Relaxed structures: I-43m Li3NbO4(110) on F-43m BeS(110)

2 cells of Li3NbO4(110) on 6 of BeS(110), with [001] along [1-1-1]; the film is strained by +0.8% and +0.8% in the plane and −0.3% along its normal. The learned potential PET-MAD placed the film on the substrate, for up to three pairs of terminations. DFT then relaxed up to 6 Å on each side of the interface, with the rest of the substrate held and the rest of the film rigid, and the same atoms of each slab alone.

The interface (66 Be, 72 Li, 24 Nb, 96 O and 66 S atoms), relaxed in r2SCAN+rVV10:
324
Lattice="6.8798 4.8647 0 -6.8798 9.7294 0 0 0 50.4" pbc="T T F"
S -1.723 3.59 6.868
S 1.717 3.59 6.868
S -5.162 8.455 6.868
S -1.723 8.455 6.868
S 1.717 8.455 6.868
S -1.723 13.319 6.868
Be -0.002 4.526 7.359
Be 3.438 4.526 7.359
Be -3.442 9.39 7.359
Be -0.002 9.39 7.359
Be 3.438 9.39 7.359
Be -0.002 14.255 7.359
Be -1.718 2.434 8.618
Be 1.722 2.434 8.618
Be -5.158 7.299 8.618
Be -1.718 7.299 8.618
Be 1.722 7.299 8.618
Be -1.718 12.164 8.618
S 0.002 1.22 8.676
S -3.438 6.085 8.676
S 0.002 6.085 8.676
S 3.441 6.085 8.676
S -3.438 10.949 8.676
S 0.002 10.949 8.676
S -1.72 3.641 10.374
S 1.72 3.641 10.374
Be 0.001 4.861 10.405
Be 3.441 4.861 10.405
S -5.159 8.506 10.374
S -1.72 8.506 10.374
S 1.72 8.506 10.374
Be -3.439 9.726 10.405
Be 0.001 9.726 10.405
Be 3.441 9.726 10.405
S -1.72 13.371 10.374
Be 0.001 14.591 10.405
S 0 1.216 12.098
Be -1.72 2.432 12.098
Be 1.72 2.432 12.098
S -3.44 6.081 12.098
S 0 6.081 12.098
S 3.44 6.081 12.098
Be -5.16 7.297 12.098
Be -1.72 7.297 12.098
Be 1.72 7.297 12.098
S -3.44 10.946 12.098
S 0 10.946 12.098
Be -1.72 12.162 12.098
Be 0 0 13.818
S -1.72 3.648 13.818
S 1.72 3.649 13.818
S 5.16 3.649 13.818
Be -3.44 4.865 13.818
Be 0 4.865 13.818
Be 3.44 4.865 13.818
S -5.16 8.513 13.818
S -1.72 8.513 13.818
S 1.72 8.513 13.818
Be -3.44 9.729 13.818
Be 0 9.729 13.818
S 0 1.216 15.537
Be -1.72 2.432 15.537
Be 1.72 2.432 15.537
S -3.44 6.081 15.537
S 0 6.081 15.537
S 3.44 6.081 15.537
Be -5.16 7.297 15.537
Be -1.72 7.297 15.537
Be 1.72 7.297 15.537
S -3.44 10.946 15.537
S 0 10.946 15.537
Be -1.72 12.162 15.537
Be 0 0 17.257
S -1.72 3.648 17.257
S 1.72 3.649 17.257
S 5.16 3.648 17.257
Be -3.44 4.865 17.257
Be 0 4.865 17.257
Be 3.44 4.865 17.257
S -5.16 8.513 17.257
S -1.72 8.513 17.257
S 1.72 8.513 17.257
Be -3.44 9.729 17.257
Be 0 9.729 17.257
S 0 1.216 18.977
Be -1.72 2.432 18.977
Be 1.72 2.432 18.977
S -3.44 6.081 18.977
S 0 6.081 18.977
S 3.44 6.081 18.977
Be -5.16 7.297 18.977
Be -1.72 7.297 18.977
Be 1.72 7.297 18.977
S -3.44 10.946 18.977
S 0 10.946 18.977
Be -1.72 12.162 18.977
S -5.167 8.524 20.643
Be -3.435 9.702 20.614
Be 0.018 9.705 20.642
Be -0.017 0.035 20.729
S 1.697 3.659 20.711
S 5.162 3.679 20.666
Be 3.429 4.873 20.702
S -1.7 8.49 20.669
S 1.733 8.476 20.718
Be 3.455 9.706 20.671
S -1.722 3.629 20.751
Be -0.009 4.88 20.755
S -3.446 11.028 22.22
S 0.027 10.983 22.317
Be 1.646 2.394 22.424
S -3.414 6.092 22.382
Be -5.133 7.33 22.364
Be -1.674 7.27 22.414
Be -1.706 12.178 22.362
S -0.061 1.198 22.506
S 3.441 6.049 22.524
Be 1.697 7.238 22.465
Be -1.696 2.472 22.579
S 0.02 6.032 22.557
Be -3.439 9.522 23.475
Be -0.029 9.469 23.614
Be 3.473 4.355 23.739
Be 3.517 9.462 23.75
S -5.115 8.617 23.948
S -1.782 8.581 24.029
S 1.774 3.394 24.243
S 1.726 8.575 24.182
S -1.739 13.124 24.161
Be 6.714 4.752 24.293
S -1.72 3.651 24.391
Be 0.208 4.794 24.478
O -0.286 0.417 25.786
O 0.708 5.523 25.785
Li -3.934 7.963 25.928
Li 0.934 1.82 26.129
Li 2.567 6.391 26.072
O -0.729 7.944 26.401
Li 0.766 9.057 26.395
O 1.125 12.45 26.396
Nb 0.091 6.607 27.226
Nb 0.338 13.828 27.203
Li 5.412 6.446 27.276
O 3.612 5.333 27.423
O 1.761 7.615 27.414
O 0.175 2.924 27.526
Li 1.774 4.148 27.488
O -5.068 10.142 27.49
O -1.444 12.69 27.64
O -1.527 5.37 27.657
O -3.26 7.688 27.657
Li 3.385 8.8 27.692
Li -1.631 8.881 27.709
O 0.178 10.216 27.714
Li -3.463 11.255 27.658
Li 1.753 11.407 27.789
O 2.834 2.967 28.809
Nb 4.255 4.232 28.805
O 6.17 5.167 28.842
Li 1.111 1.68 28.923
Nb -0.71 3.849 28.888
O 0.834 5.357 28.889
Li 2.753 6.618 28.898
O 4.518 7.8 28.855
Li -4.091 9.066 28.948
O 2.794 10.167 28.947
O -2.394 10.262 28.92
Nb -2.664 6.565 29.005
O -0.77 7.571 29.016
Li 1.082 9.021 29.046
Nb -0.747 11.209 28.971
O 0.864 12.663 29.017
O 0.09 2.964 30.342
O -1.491 5.333 30.313
O 3.652 5.254 30.282
O -1.518 12.715 30.288
O -3.253 7.647 30.423
O 1.756 7.67 30.383
Li 3.44 8.828 30.378
O -5.131 10.133 30.394
O 0.051 10.289 30.425
Li -3.458 11.336 30.36
Li 1.904 4.025 30.517
Li 5.205 6.575 30.533
Nb 0.221 6.597 30.611
Li -1.662 9.012 30.588
Li 1.841 11.323 30.609
Nb 0.229 13.9 30.608
Li 0.937 1.797 31.802
O 6.167 5.257 31.818
O 0.938 5.356 31.816
Li 2.812 6.446 31.803
O -0.713 7.689 31.818
Li -4.068 8.878 31.803
Li 0.937 9.094 31.802
O 0.938 12.653 31.816
O 2.726 2.827 31.969
Li -0.628 4.013 31.983
Li 4.378 4.231 31.983
Li -2.502 6.663 31.983
O 4.376 7.786 31.968
O 2.726 10.124 31.969
O -2.503 10.218 31.968
Li -0.628 11.31 31.983
Li 1.771 4.149 33.232
Li 5.304 6.447 33.23
Li -1.576 8.879 33.23
Nb 3.675 9.043 33.175
Li 1.771 11.446 33.232
Nb -3.204 11.475 33.175
O 0.189 2.826 33.424
O -1.68 5.256 33.386
O 3.528 5.397 33.423
Li -0.012 6.438 33.417
O -3.352 7.83 33.423
O 0.189 10.123 33.424
O -1.68 12.553 33.386
Li -0.012 13.736 33.417
O 1.924 7.807 33.493
O -4.956 10.24 33.493
Nb 0.771 1.735 34.838
O 2.709 2.7 34.839
Li -0.626 4.229 34.84
Li 4.583 4.158 34.839
O 1.055 5.398 34.84
O 6.244 5.355 34.839
Nb 2.699 6.309 34.841
Li -2.297 6.59 34.839
O -0.636 7.788 34.839
O 4.259 7.81 34.84
Nb -4.181 8.742 34.841
Nb 0.771 9.032 34.838
O 2.709 9.997 34.839
O -2.621 10.243 34.84
Li -0.626 11.526 34.84
O 1.055 12.695 34.84
O 1.925 7.806 36.185
O -4.955 10.238 36.185
O 0.191 2.821 36.257
O -1.68 5.257 36.292
O 3.528 5.397 36.256
Li -0.013 6.439 36.261
O -3.351 7.829 36.256
O 0.191 10.118 36.257
O -1.68 12.554 36.292
Li -0.013 13.736 36.261
Li 1.769 4.147 36.446
Li 5.306 6.447 36.449
Li -1.574 8.88 36.449
Li 1.769 11.444 36.446
Nb 3.676 9.043 36.502
Nb -3.204 11.475 36.502
O 2.727 2.825 37.712
Li -0.628 4.014 37.697
Li 4.377 4.229 37.697
Li -2.503 6.662 37.697
O 4.378 7.788 37.71
O 2.727 10.122 37.712
O -2.502 10.221 37.71
Li -0.628 11.311 37.697
Li 0.938 1.798 37.877
O 6.166 5.26 37.863
O 0.936 5.354 37.862
Li 2.812 6.445 37.877
O -0.714 7.692 37.863
Li -4.068 8.877 37.877
Li 0.938 9.095 37.877
O 0.936 12.651 37.862
Li 1.857 4.019 39.098
Nb 0.228 6.606 39.075
Li 5.212 6.575 39.098
Li -1.668 9.008 39.098
Li 1.857 11.316 39.098
Nb 0.228 13.903 39.075
O 0.071 2.97 39.284
O 3.629 5.237 39.284
O -3.251 7.669 39.284
O 1.76 7.688 39.295
Li 3.433 8.874 39.281
O -5.12 10.12 39.295
O 0.071 10.267 39.284
Li -3.447 11.306 39.281
O -1.515 5.374 39.367
O -1.515 12.671 39.367
Li 1.088 1.682 40.708
Nb -0.727 3.88 40.724
Nb 4.221 4.179 40.722
O 6.136 5.148 40.726
O 0.824 5.361 40.727
Nb -2.659 6.611 40.722
Li 2.756 6.627 40.707
O -0.744 7.58 40.726
Li 1.088 8.979 40.708
Li -4.123 9.059 40.707
Nb -0.727 11.177 40.724
O 0.824 12.658 40.727
O 2.791 2.93 40.767
O 4.498 7.814 40.766
O -2.382 10.246 40.766
O 2.791 10.227 40.767
Li 3.332 8.799 41.89
Li -3.548 11.231 41.89
O -1.511 5.374 42.038
O -1.511 12.671 42.038
O 0.156 2.931 42.058
Li 1.732 4.212 42.089
O 3.622 5.328 42.058
Li 5.353 6.386 42.087
O -3.257 7.761 42.058
Li -1.527 8.819 42.087
O 0.156 10.228 42.058
Li 1.732 11.509 42.089
O 1.786 7.705 42.316
O -5.093 10.137 42.316
Nb 0.138 6.539 42.543
Nb 0.138 13.836 42.543
Li 0.715 1.731 43.333
Li 2.679 6.252 43.336
Li -4.201 8.684 43.336
Li 0.715 9.028 43.333
O 1.082 5.357 43.557
O 6.215 5.389 43.557
O -0.665 7.821 43.557
O 1.082 12.654 43.557

The strained slab of I-43m Li3NbO4(110) alone (72 Li, 24 Nb and 96 O atoms), relaxed in r2SCAN+rVV10:
192
Lattice="6.8798 4.8647 0 -6.8798 9.7294 0 0 0 30.72" pbc="T T F"
O 1.08 5.36 6.643
O 6.219 5.389 6.643
O -0.661 7.822 6.643
O 1.08 12.657 6.643
Li 0.72 1.74 6.836
Li 2.687 6.256 6.835
Li -4.193 8.688 6.835
Li 0.719 9.037 6.836
Nb 0.149 6.547 7.66
Nb 0.149 13.845 7.66
O 1.788 7.706 7.883
O -5.092 10.139 7.883
O 0.163 2.936 8.134
Li 1.746 4.204 8.103
O 3.628 5.332 8.134
Li 5.351 6.402 8.102
O -3.252 7.765 8.134
Li -1.528 8.835 8.102
O 0.163 10.233 8.134
Li 1.746 11.501 8.103
O -1.504 5.379 8.159
O -1.504 12.676 8.159
Li 3.344 8.808 8.289
Li -3.535 11.24 8.289
O 2.801 2.933 9.426
O 4.504 7.821 9.426
O 2.801 10.23 9.426
O -2.375 10.253 9.426
Li 1.084 1.689 9.485
Nb -0.721 3.888 9.466
Nb 4.232 4.183 9.466
O 6.142 5.157 9.471
O 0.835 5.365 9.471
Nb -2.648 6.615 9.466
Li 2.76 6.618 9.485
O -0.738 7.59 9.471
Li 1.084 8.986 9.485
Li -4.12 9.05 9.485
Nb -0.721 11.185 9.466
O 0.835 12.662 9.471
O -1.51 5.374 10.829
O -1.51 12.671 10.829
O 0.071 2.975 10.91
O 3.635 5.234 10.91
O -3.245 7.666 10.91
O 1.76 7.688 10.9
Li 3.435 8.872 10.911
O -5.12 10.12 10.9
O 0.071 10.272 10.91
Li -3.444 11.305 10.911
Li 1.867 4.02 11.089
Nb 0.23 6.605 11.123
Li 5.218 6.578 11.088
Li -1.662 9.01 11.088
Li 1.867 11.317 11.089
Nb 0.23 13.902 11.123
Li 0.941 1.798 12.323
O 6.17 5.258 12.338
O 0.941 5.357 12.337
Li 2.815 6.447 12.323
O -0.709 7.69 12.338
Li -4.064 8.879 12.323
Li 0.941 9.095 12.323
O 0.941 12.654 12.337
O 2.73 2.828 12.489
Li -0.625 4.014 12.503
Li 4.381 4.232 12.504
Li -2.498 6.664 12.504
O 4.38 7.787 12.489
O 2.73 10.125 12.489
O -2.5 10.219 12.489
Li -0.625 11.311 12.503
Nb 3.679 9.043 13.696
Nb -3.201 11.476 13.696
Li 1.774 4.15 13.753
Li 5.307 6.448 13.751
Li -1.573 8.88 13.751
Li 1.774 11.447 13.753
O 0.193 2.827 13.945
O -1.676 5.257 13.907
O 3.532 5.398 13.944
Li -0.008 6.439 13.938
O -3.348 7.83 13.944
O 0.193 10.124 13.945
O -1.676 12.554 13.907
Li -0.008 13.736 13.938
O 1.928 7.808 14.013
O -4.952 10.241 14.013
Nb 0.775 1.736 15.359
O 2.712 2.701 15.36
Li -0.623 4.23 15.36
Li 4.587 4.159 15.36
O 1.059 5.399 15.36
O 6.247 5.356 15.36
Nb 2.703 6.31 15.361
Li -2.293 6.591 15.36
O -0.632 7.788 15.36
O 4.263 7.811 15.36
Nb -4.177 8.743 15.361
Nb 0.775 9.033 15.359
O 2.712 9.998 15.36
O -2.617 10.244 15.36
Li -0.623 11.527 15.36
O 1.059 12.696 15.36
O 1.929 7.807 16.706
O -4.951 10.239 16.706
O 0.195 2.822 16.777
O -1.676 5.258 16.812
O 3.532 5.398 16.777
Li -0.009 6.439 16.781
O -3.348 7.83 16.777
O 0.195 10.119 16.777
O -1.676 12.555 16.812
Li -0.009 13.736 16.781
Li 1.772 4.147 16.967
Li 5.309 6.448 16.97
Li -1.57 8.88 16.97
Nb 3.68 9.044 17.023
Li 1.772 11.444 16.967
Nb -3.2 11.476 17.023
O 2.731 2.825 18.233
Li -0.625 4.014 18.217
Li 4.381 4.23 18.217
Li -2.499 6.663 18.217
O 4.381 7.789 18.231
O 2.731 10.123 18.233
O -2.498 10.221 18.231
Li -0.625 11.312 18.217
Li 0.941 1.799 18.398
O 6.17 5.26 18.384
O 0.94 5.354 18.383
Li 2.815 6.446 18.397
O -0.71 7.693 18.384
Li -4.065 8.878 18.397
Li 0.941 9.096 18.398
O 0.94 12.651 18.383
Li 1.861 4.02 19.619
Nb 0.232 6.607 19.596
Li 5.215 6.576 19.619
Li -1.665 9.008 19.619
Li 1.861 11.317 19.619
Nb 0.232 13.904 19.596
O 0.075 2.971 19.805
O 3.633 5.238 19.805
O -3.247 7.67 19.805
O 1.764 7.689 19.816
Li 3.437 8.875 19.801
O -5.116 10.121 19.816
O 0.075 10.268 19.805
Li -3.443 11.307 19.801
O -1.511 5.375 19.888
O -1.511 12.672 19.888
Li 1.092 1.683 21.229
Nb -0.723 3.881 21.245
Nb 4.224 4.18 21.243
O 6.14 5.149 21.246
O 0.828 5.362 21.247
Nb -2.655 6.612 21.243
Li 2.76 6.628 21.227
O -0.74 7.581 21.246
Li 1.092 8.98 21.229
Li -4.12 9.06 21.227
Nb -0.723 11.178 21.245
O 0.828 12.659 21.247
O 2.795 2.931 21.288
O 4.502 7.815 21.287
O -2.378 10.247 21.287
O 2.795 10.228 21.288
Li 3.335 8.799 22.411
Li -3.544 11.232 22.411
O 0.16 2.931 22.578
Li 1.736 4.213 22.61
O 3.626 5.329 22.579
O -1.507 5.375 22.559
Li 5.356 6.387 22.608
O -3.254 7.761 22.579
Li -1.523 8.819 22.608
O 0.16 10.228 22.578
Li 1.736 11.51 22.61
O -1.507 12.672 22.559
O 1.79 7.705 22.837
O -5.09 10.138 22.837
Nb 0.142 6.54 23.063
Nb 0.142 13.837 23.063
Li 0.719 1.732 23.854
Li 2.683 6.253 23.857
Li -4.197 8.685 23.857
Li 0.719 9.029 23.854
O 1.085 5.358 24.078
O 6.219 5.39 24.077
O -0.661 7.822 24.077
O 1.085 12.655 24.078

The interface (66 Be, 72 Li, 24 Nb, 96 O and 66 S atoms), relaxed in r2SCAN+rVV10:
324
Lattice="6.8798 4.8647 0 -6.8798 9.7294 0 0 0 50.4" pbc="T T F"
S -1.723 3.59 6.835
S 1.717 3.59 6.835
S -5.162 8.455 6.835
S -1.723 8.455 6.835
S 1.717 8.455 6.835
S -1.723 13.319 6.835
Be -0.002 4.526 7.327
Be 3.438 4.526 7.327
Be -3.442 9.39 7.327
Be -0.002 9.39 7.327
Be 3.438 9.39 7.327
Be -0.002 14.255 7.327
S 0.002 1.22 8.643
Be -1.718 2.434 8.586
Be 1.722 2.434 8.586
S -3.438 6.085 8.643
S 0.002 6.085 8.643
S 3.441 6.085 8.643
Be -5.158 7.299 8.586
Be -1.718 7.299 8.586
Be 1.722 7.299 8.586
S -3.438 10.949 8.643
S 0.002 10.949 8.643
Be -1.718 12.164 8.586
S -1.72 3.641 10.341
S 1.72 3.641 10.341
S -5.159 8.506 10.341
S -1.72 8.506 10.341
S 1.72 8.506 10.341
S -1.72 13.371 10.341
Be 0.001 4.861 10.372
Be 3.441 4.861 10.372
Be -3.439 9.726 10.372
Be 0.001 9.726 10.372
Be 3.441 9.726 10.372
Be 0.001 14.591 10.372
S 0 1.216 12.065
Be -1.72 2.432 12.065
Be 1.72 2.432 12.065
S -3.44 6.081 12.065
S 0 6.081 12.065
S 3.44 6.081 12.065
Be -5.16 7.297 12.065
Be -1.72 7.297 12.065
Be 1.72 7.297 12.065
S -3.44 10.946 12.065
S 0 10.946 12.065
Be -1.72 12.162 12.065
Be 0 0 13.785
S -1.72 3.648 13.785
S 1.72 3.649 13.785
S 5.16 3.649 13.785
Be -3.44 4.865 13.785
Be 0 4.865 13.785
Be 3.44 4.865 13.785
S -5.16 8.513 13.785
S -1.72 8.513 13.785
S 1.72 8.513 13.785
Be -3.44 9.729 13.785
Be 0 9.729 13.785
S 0 1.216 15.505
Be -1.72 2.432 15.505
Be 1.72 2.432 15.505
S -3.44 6.081 15.505
S 0 6.081 15.505
S 3.44 6.081 15.505
Be -5.16 7.297 15.505
Be -1.72 7.297 15.505
Be 1.72 7.297 15.505
S -3.44 10.946 15.505
S 0 10.946 15.505
Be -1.72 12.162 15.505
Be 0 0 17.225
S -1.72 3.648 17.225
S 1.72 3.649 17.225
S 5.16 3.648 17.225
Be -3.44 4.865 17.225
Be 0 4.865 17.225
Be 3.44 4.865 17.225
S -5.16 8.513 17.225
S -1.72 8.513 17.225
S 1.72 8.513 17.225
Be -3.44 9.729 17.225
Be 0 9.729 17.225
S 0 1.216 18.945
Be -1.72 2.432 18.945
Be 1.72 2.432 18.945
S -3.44 6.081 18.945
S 0 6.081 18.945
S 3.44 6.081 18.945
Be -5.16 7.297 18.945
Be -1.72 7.297 18.945
Be 1.72 7.297 18.945
S -3.44 10.946 18.945
S 0 10.946 18.945
Be -1.72 12.162 18.945
S 5.151 3.672 20.634
Be -3.426 4.853 20.642
S -5.167 8.53 20.618
S -1.699 8.497 20.63
Be -3.442 9.704 20.59
Be 0.021 9.709 20.6
Be -0.015 0.026 20.698
S -1.722 3.628 20.71
S 1.695 3.648 20.687
Be -0.005 4.874 20.717
Be 3.423 4.866 20.666
S 1.737 8.479 20.685
S -3.474 10.989 22.227
S -3.42 6.128 22.339
S 0.032 11.017 22.252
Be -1.735 12.144 22.305
Be 1.644 2.384 22.404
Be 1.713 7.243 22.436
Be -1.671 7.298 22.386
Be -5.142 7.385 22.378
S -0.055 1.168 22.489
Be -1.699 2.419 22.487
S 0.026 6.048 22.515
S 3.441 6.03 22.478
Be -3.48 9.485 23.526
Be -0.012 9.469 23.481
Be 3.467 9.51 23.696
Be 3.457 4.395 23.767
S -1.742 8.626 23.977
S -5.119 8.544 24.056
S 1.711 8.589 24.123
S -1.756 13.086 24.11
S 1.751 3.424 24.228
S -1.744 3.661 24.233
Be -0.137 14.414 24.282
Be 0.178 4.829 24.358
O 6.491 5.249 25.766
O 0.371 5.326 25.853
Li 0.902 1.69 26.03
Li 0.65 8.847 26.223
Li -0.865 11.403 26.238
O -0.88 7.827 26.34
Li -0.979 4.032 26.403
O 0.698 12.397 26.359
Li 1.771 4.329 27.235
Li 5.14 6.321 27.163
Nb -0.097 13.728 27.233
Nb -0.272 6.454 27.261
O -0.078 2.779 27.403
O 3.332 5.498 27.511
O -0.138 10.11 27.534
Li 1.854 11.604 27.547
O -1.695 12.744 27.49
O -1.763 5.345 27.579
O 1.533 7.832 27.609
Li -1.799 8.87 27.571
O -5.273 10.273 27.604
O -3.528 7.909 27.692
Li 3.484 9.21 27.728
Li -3.312 11.697 27.73
O 2.383 2.973 28.839
Li 4.187 4.181 28.846
Nb 0.752 2.011 28.915
O 6.083 5.349 28.853
O 0.793 5.601 28.901
Nb 2.703 6.586 28.856
O 4.086 7.864 28.934
Nb -4.159 9.06 28.948
O 2.381 10.249 28.906
O -2.742 10.319 28.942
Li -2.754 6.57 28.956
O -0.827 7.781 28.987
Nb 0.74 9.288 28.98
Li -1.097 11.449 28.99
O 0.82 12.931 28.986
Li -1.175 4.147 29.058
O -0.098 2.959 30.3
O 3.268 5.55 30.335
O 1.509 7.85 30.295
O -5.39 10.334 30.295
O -1.745 5.516 30.423
O -3.61 8.018 30.431
Li 3.44 9.201 30.386
O -0.083 10.252 30.365
Li -3.409 11.684 30.374
O -1.736 12.836 30.385
Li 1.698 4.247 30.491
Li 4.977 6.774 30.542
Li 1.693 11.544 30.542
Nb -0.228 6.619 30.611
Li -1.873 9.204 30.59
Nb -0.218 13.921 30.599
Li -0.926 4.133 31.798
Li 4.079 4.348 31.798
O 5.953 5.439 31.811
O 0.724 5.537 31.813
Li -2.8 6.781 31.798
O -0.926 7.871 31.811
Li -0.926 11.43 31.798
O 0.724 12.834 31.813
Li 0.64 1.917 31.978
O 2.515 3.008 31.963
Li 2.513 6.564 31.979
O 4.165 7.967 31.964
Li -4.366 8.996 31.979
Li 0.64 9.214 31.978
O 2.515 10.306 31.963
O -2.715 10.399 31.964
Li 1.588 4.348 33.226
Li 5.121 6.646 33.227
Nb 3.216 9.049 33.17
Li -1.759 9.078 33.227
Nb -3.664 11.481 33.17
Li 1.588 11.645 33.226
O -0.178 3.104 33.42
O 3.363 5.397 33.419
Li 0.023 6.788 33.413
O -3.517 7.829 33.419
O 1.691 7.971 33.381
O -5.189 10.403 33.381
O -0.178 10.401 33.42
Li 0.023 14.085 33.413
O -1.913 5.419 33.488
O -1.913 12.716 33.488
Li 0.638 1.701 34.835
O 2.632 2.984 34.835
Nb -0.76 4.194 34.833
Nb 4.192 4.485 34.836
O 0.648 5.439 34.834
O 5.836 5.396 34.835
Li 2.308 6.636 34.834
Nb -2.688 6.917 34.836
O -1.044 7.828 34.835
O 4.183 8.094 34.834
Li 0.638 8.998 34.835
Li -4.572 9.069 34.834
O 2.632 10.281 34.835
O -2.697 10.527 34.834
Nb -0.76 11.491 34.833
O 0.648 12.736 34.834
O -1.914 5.421 36.18
O -1.914 12.718 36.18
O -0.18 3.108 36.252
O 3.363 5.397 36.251
Li 0.024 6.788 36.256
O -3.517 7.83 36.251
O 1.691 7.97 36.287
O -5.189 10.402 36.287
O -0.18 10.405 36.252
Li 0.024 14.085 36.256
Li 1.586 4.347 36.444
Li 5.123 6.648 36.441
Li -1.757 9.08 36.441
Li 1.586 11.644 36.444
Nb 3.215 9.049 36.498
Nb -3.665 11.481 36.498
Li 0.64 1.916 37.692
O 2.514 3.006 37.705
Li 2.514 6.565 37.692
O 4.164 7.97 37.707
Li -4.366 8.997 37.692
Li 0.64 9.213 37.692
O 2.514 10.303 37.705
O -2.715 10.402 37.707
Li -0.926 4.131 37.873
Li 4.08 4.349 37.872
O 5.955 5.441 37.857
O 0.725 5.535 37.858
Li -2.8 6.781 37.872
O -0.925 7.873 37.857
Li -0.926 11.428 37.873
O 0.725 12.832 37.858
Li 1.702 4.259 39.123
Nb -0.226 6.616 39.069
Li 4.997 6.771 39.088
Li -1.883 9.204 39.088
Li 1.702 11.556 39.123
Nb -0.226 13.913 39.069
O -0.09 2.97 39.325
O -1.747 5.527 39.269
O 3.269 5.567 39.261
O -3.611 8 39.261
Li 3.464 9.219 39.268
O -0.09 10.267 39.325
Li -3.416 11.652 39.268
O -1.747 12.825 39.269
O 1.508 7.883 39.366
O -5.372 10.315 39.366
Li -1.125 4.157 40.643
Li -1.125 11.454 40.643
Nb 0.759 2.003 40.687
O 6.084 5.359 40.739
O 0.812 5.627 40.708
Nb 2.712 6.602 40.74
O -0.796 7.791 40.739
O 4.123 7.863 40.71
Nb -4.168 9.034 40.74
Nb 0.759 9.3 40.687
O -2.757 10.295 40.71
O 0.812 12.924 40.708
O 2.393 2.969 40.767
Li 4.166 4.136 40.766
Li -2.713 6.568 40.766
O 2.393 10.266 40.767
Li 3.564 9.251 41.861
Li -3.316 11.684 41.861
O 3.352 5.475 42.025
O -3.528 7.907 42.025
Li 1.741 4.382 42.142
O 1.578 7.85 42.084
O -5.302 10.282 42.084
Li 1.741 11.679 42.142
O -0.067 2.8 42.193
O -1.704 5.337 42.185
Li 5.118 6.316 42.215
Li -1.762 8.748 42.215
O -0.067 10.097 42.193
O -1.704 12.634 42.185
Nb -0.183 6.463 42.484
Nb -0.183 13.76 42.484
Li -0.751 4.084 43.298
Li -0.751 11.381 43.298
Li 0.681 1.561 43.444
Li 0.681 8.858 43.444
O 0.685 5.234 43.513
O 0.685 12.531 43.513
O 6.107 5.356 43.591
O -0.773 7.789 43.591
